Relaxed surfaces of TlGa5Te8 (I-4m2)

Miller indices refer to the conventional cell with roughly a = 12.6 Å, c = 5.6 Å. A slab's termination, or an adsorbate's site, needn't be the most stable one. Unless it was free, the lattice is the bulk crystal's, which may come from another functional.

A (301) slab (20 Ga, 32 Te and 4 Tl atoms), relaxed in r2SCAN+rVV10 with the first 19 atoms held:
56
Lattice="12.2814 0 0 5.8721 10.7866 0 0 0 28.2105" pbc="T T F"
Ga 4.183 0 13.156
Ga 6.141 3.649 13.193
Ga 10.281 3.623 13.229
Ga 2 3.674 13.156
Ga 8.098 7.297 13.229
Te 10.324 1.117 13.928
Te 1.936 1.15 13.945
Te 5.917 8.534 13.928
Te 6.431 1.145 13.953
Te 4.08 5.101 13.953
Tl 14.239 8.46 14.034
Te 12.281 5.018 14.139
Te 10.279 8.387 14.139
Te 8.201 4.873 14.283
Ga 10.367 1.348 16.52
Ga 6.141 8.461 16.52
Ga 2.226 1.323 16.557
Ga 6.366 1.297 16.593
Ga 4.183 4.971 16.593
Te 7.842 4.657 7.637
Ga 10.288 6.08 9.005
Te 8.645 0.317 9.248
Te 4.442 7.467 9.279
Ga 8.287 2.933 9.599
Ga 6.557 5.885 9.607
Ga 14.783 6.282 10.337
Ga 12.565 9.968 10.347
Te 4.343 0.158 10.569
Te 5.944 3.538 10.635
Te 10.581 3.577 10.631
Te 2.22 3.753 10.567
Te 8.257 7.553 10.631
Tl 17.577 10.581 11.085
Te 12.691 7.533 11.197
Tl 10.679 6.612 16.957
Te 14.235 6.187 17.263
Te 8.426 9.625 17.266
Te 16.202 9.594 17.333
Te 12.444 2.746 17.439
Te 12.339 9.613 17.374
Te 8.375 2.689 17.487
Te 4.269 2.562 17.621
Te 6.356 6.076 17.564
Ga 14.148 6.14 19.833
Ga 13.065 2.007 19.869
Ga 8.797 9.637 19.906
Ga 12.559 10.086 19.942
Ga 16.341 9.574 19.977
Te 9.581 7.121 20.24
Tl 5.299 4.366 20.389
Te 4.594 0.502 20.926
Te 8.763 0.397 21.013
Te 6.434 10.463 21.013
Te 12.22 7.615 21.058
Te 14.131 3.853 21.206
Te 16.109 7.241 21.164

A (310) slab (30 Ga, 48 Te and 6 Tl atoms), relaxed in r2SCAN+rVV10 with the first 30 atoms held:
84
Lattice="5.6615 0 0 0 39.6773 0 0 0 26.3032" pbc="T T F"
Ga 4.246 5.952 11.168
Ga 1.415 25.79 11.168
Te 2.831 1.239 11.663
Te 0 21.078 11.663
Te 5.526 8.134 11.895
Te 2.831 14.382 11.912
Te 2.696 27.973 11.895
Te 0 34.221 11.912
Ga 1.415 16.503 12.433
Ga 4.246 36.342 12.433
Ga 1.415 3.249 12.519
Ga 4.246 23.087 12.519
Te 2.966 18.582 12.953
Te 0.135 38.421 12.953
Tl 0 11.903 13.152
Tl 2.831 31.742 13.152
Te 2.966 5.224 13.351
Te 0.135 25.063 13.351
Ga 4.246 0.719 13.784
Ga 1.415 20.558 13.784
Ga 1.415 7.303 13.871
Ga 4.246 27.142 13.871
Te 2.831 9.424 14.391
Te 5.526 15.672 14.408
Te 0 29.263 14.391
Te 2.696 35.511 14.408
Te 0 2.728 14.64
Te 2.831 22.567 14.64
Ga 4.246 17.855 15.135
Ga 1.415 37.693 15.135
Te 0.481 36.136 7.496
Te 5.281 22.064 7.558
Te 2.564 2.238 7.681
Te 2.85 29.101 7.716
Te 5.6 9.352 7.794
Ga 3.4 35.929 7.826
Te 5.204 13.588 8.312
Te 2.078 16.867 8.465
Ga 1.849 4.222 8.897
Te 2.984 6.605 8.912
Ga 4.777 24.058 8.888
Te 0.208 26.437 8.889
Ga 4.412 11.297 8.984
Tl 2.302 20.588 8.994
Ga 1.737 31.008 9.006
Te 2.983 33.206 9.245
Tl 0.493 0.128 9.296
Ga 3.782 15.258 9.696
Ga 1.438 8.661 9.793
Ga 4.276 28.462 9.788
Ga 1.187 35.081 9.793
Te 0.001 17.241 10.307
Te 5.475 3.727 10.446
Te 2.7 23.625 10.415
Te 2.822 37.143 10.398
Te 5.573 30.533 10.733
Te 2.642 10.783 10.76
Te 2.642 13.023 15.543
Te 5.573 32.951 15.57
Te 2.7 0.181 15.889
Te 5.475 20.08 15.858
Te 2.822 26.34 15.905
Te 0.001 6.566 15.997
Ga 1.438 15.145 16.51
Ga 1.187 28.403 16.51
Ga 4.276 35.022 16.516
Ga 3.782 8.549 16.607
Tl 0.493 23.679 17.007
Te 2.983 30.277 17.058
Tl 2.302 3.219 17.31
Ga 4.412 12.51 17.32
Ga 1.737 32.476 17.297
Te 2.984 17.201 17.391
Ga 1.849 19.584 17.406
Te 0.208 37.047 17.414
Ga 4.777 39.426 17.416
Te 2.078 6.94 17.838
Te 5.204 10.218 17.991
Te 5.6 14.454 18.509
Ga 3.4 27.554 18.477
Te 2.564 21.568 18.622
Te 2.85 34.383 18.588
Te 5.281 1.742 18.745
Te 0.481 27.348 18.807

A (301) slab (20 Ga, 32 Te and 4 Tl atoms), relaxed in r2SCAN+rVV10 with the first 18 atoms held:
56
Lattice="12.2814 0 0 5.8721 10.7866 0 0 0 27.8559" pbc="T T F"
Tl 3.915 2.326 11.442
Te 12.237 2.253 11.547
Te 7.829 9.67 11.547
Te 16.031 9.525 11.691
Ga 8.098 2.326 13.928
Ga 5.915 6 13.928
Ga 14.196 5.949 14.001
Ga 10.055 5.975 13.965
Ga 12.013 9.623 14.001
Te 3.96 0.073 14.7
Te 1.957 3.443 14.7
Te 5.851 3.476 14.717
Te 10.345 3.471 14.725
Te 7.995 7.427 14.725
Tl 0 0 14.806
Te 16.196 7.344 14.911
Te 14.194 10.714 14.911
Te 12.116 7.199 15.055
Te 0.961 0.636 7.258
Ga 16.99 10.055 7.806
Te 13.775 7.778 7.936
Te 5.307 7.624 8.037
Te 9.171 0.839 8.058
Ga 11.773 9.361 8.113
Te 4.897 0.994 8.246
Te 11.329 4.469 8.168
Te 9.422 7.945 8.153
Te 3.188 3.681 8.644
Tl 7.888 4.359 8.843
Ga 13.128 2.73 8.863
Ga 8.621 10.36 8.857
Ga 9.99 1.134 10.538
Ga 14.031 8.262 10.453
Ga 5.745 8.188 10.554
Ga 11.901 4.783 10.668
Ga 9.854 8.14 10.765
Te 7.795 2.261 11.348
Te 11.925 9.652 11.333
Te 5.771 5.728 11.359
Te 14.21 5.812 11.378
Te 9.596 5.671 11.469
Ga 14.333 3.793 17.298
Ga 9.87 10.681 17.261
Ga 5.981 3.459 17.381
Ga 10.544 3.571 17.395
Ga 8.041 7.031 17.399
Te 11.283 1.039 17.751
Tl 15.157 7.725 17.942
Te 6.021 8.396 18.134
Te 1.78 1.313 18.343
Te 12.354 5.123 18.317
Te 8.234 4.534 18.372
Te 10.051 8.346 18.413
Te 5.822 1.155 18.544
Te 4.08 4.84 18.507
Ga 7.797 9.409 20.161

A (100) slab (10 Ga, 16 Te and 2 Tl atoms), relaxed in r2SCAN+rVV10 with the first 9 atoms held:
28
Lattice="5.6615 0 0 0 12.5471 0 0 0 24.9873" pbc="T T F"
Tl 0 0 11.514
Te 5.526 3.973 11.514
Ga 4.246 6.274 11.514
Te 5.526 8.574 11.514
Te 2.831 1.96 13.474
Te 2.831 10.587 13.474
Ga 1.415 4.137 13.651
Ga 1.415 8.41 13.651
Te 2.966 6.274 13.815
Te 5.506 0 6.695
Te 0.01 4.196 7.197
Te 0.01 8.351 7.197
Ga 4.485 2.026 7.801
Ga 4.485 10.521 7.801
Te 3.018 6.274 9.193
Ga 1.436 4.156 9.364
Ga 1.436 8.391 9.364
Te 2.697 1.865 9.596
Te 2.697 10.682 9.596
Te 0.081 0 15.324
Ga 4.174 2.139 15.726
Ga 4.174 10.408 15.726
Te 0.092 4.221 15.894
Te 0.092 8.326 15.894
Tl 3.478 6.274 17.007
Ga 1.865 0 17.255
Te 2.951 2.152 18.021
Te 2.951 10.395 18.021

A (211) slab (15 Ga, 24 Te and 3 Tl atoms), relaxed in r2SCAN+rVV10 with the first 14 atoms held:
42
Lattice="9.3128 0 0 -2.5813 12.007 0 0 0 25.6026" pbc="T T F"
Ga 0.917 4.476 11.185
Te 2.717 2.564 11.504
Te 1.775 6.959 11.494
Te 0.92 10.758 11.49
Ga 6.675 5.714 12.543
Te -1.721 8.142 12.735
Tl 0 0 12.86
Te 8.452 3.865 12.986
Ga 2.075 10.962 13.813
Ga 3.796 2.862 13.9
Ga 2.935 6.912 13.857
Te 4.096 9.269 14.027
Te 5.812 1.249 14.231
Te 4.875 5.221 14.417
Te 3.89 3.151 7.376
Te 1.823 10.771 7.36
Te 2.377 6.958 7.678
Ga 2.959 0.826 7.804
Te -1.942 11.981 8.505
Te 0.211 4.409 8.692
Tl -0.142 8.561 8.912
Ga 8.625 2.062 9.091
Ga 3.763 7.307 9.735
Ga 2.857 10.992 9.745
Ga 4.707 3.223 9.786
Te 5.812 5.583 10.058
Te 4.961 9.565 10.153
Te 6.482 1.375 10.475
Ga -0.892 8.531 15.128
Te 0.013 10.931 15.423
Te 1.021 6.676 15.667
Te 2.12 2.708 15.91
Tl 8.312 4.045 16.252
Te 8.693 0.034 16.528
Ga 5.185 9.587 16.472
Ga 6.177 0.647 16.803
Te 6.864 7.736 17.056
Ga 3.794 3.923 17.414
Ga 2.408 7.7 17.568
Te 3.157 10.1 18.132
Te 5.711 2.582 18.443
Te 3.613 5.97 18.966

A (411) slab (20 Ga, 32 Te and 4 Tl atoms), relaxed in r2SCAN+rVV10 with the first 19 atoms held:
56
Lattice="12.2814 0 0 2.4945 13.5373 0 0 0 24.5651" pbc="T T F"
Ga 6.141 0.927 10.852
Te 2.123 3.234 11.007
Te 10.324 3.361 11.167
Te 6.244 3.537 11.27
Ga 10.593 11.066 11.648
Te 6.454 13.44 11.836
Tl 0 0 11.92
Te 8.322 0.097 12.004
Ga 8.409 7.507 12.561
Ga 12.55 7.541 12.59
Ga 4.409 7.575 12.619
Te 8.345 10.148 12.698
Te 4.452 10.176 12.673
Te 12.84 10.156 12.705
Ga 2.226 4.016 13.532
Te 10.489 6.323 13.688
Te 6.409 6.45 13.847
Te 2.329 6.626 13.95
Ga 4.183 0.618 14.328
Te 8.219 4.049 7.26
Te 12.347 4.017 7.28
Te 4.129 4.103 7.279
Ga 4.073 1.638 7.601
Te 4.65 13.484 7.584
Ga 12.502 1.573 7.652
Ga 8.146 1.666 7.856
Te 6.113 0.101 8.125
Te 2.652 10.302 8.551
Te 10.341 0.431 8.666
Ga 12.642 11.351 8.662
Te 10.394 10.365 9.1
Ga 2.21 7.978 9.529
Ga 4.21 4.375 9.854
Ga 12.301 4.383 9.883
Ga 8.36 4.481 9.877
Te 4.549 7.017 9.944
Te 12.15 7.053 9.935
Te 8.355 7.083 9.989
Tl 6.357 10.67 10.201
Te 12.302 2.944 14.497
Tl 8.18 2.022 14.642
Te 4.39 3.2 14.651
Te 12.939 13.319 14.968
Te 4.274 13.418 14.98
Ga 8.48 10.796 15.338
Ga 12.748 10.819 15.342
Ga 4.546 10.875 15.273
Te 8.647 13.327 15.795
Ga 10.694 7.207 16.254
Ga 11.558 4.448 16.402
Te 2.528 9.786 16.534
Tl 4.627 7.148 16.609
Te 10.59 9.812 16.615
Te 6.485 9.866 16.684
Te 9.133 5.181 16.973
Te 12.962 6.361 17.291
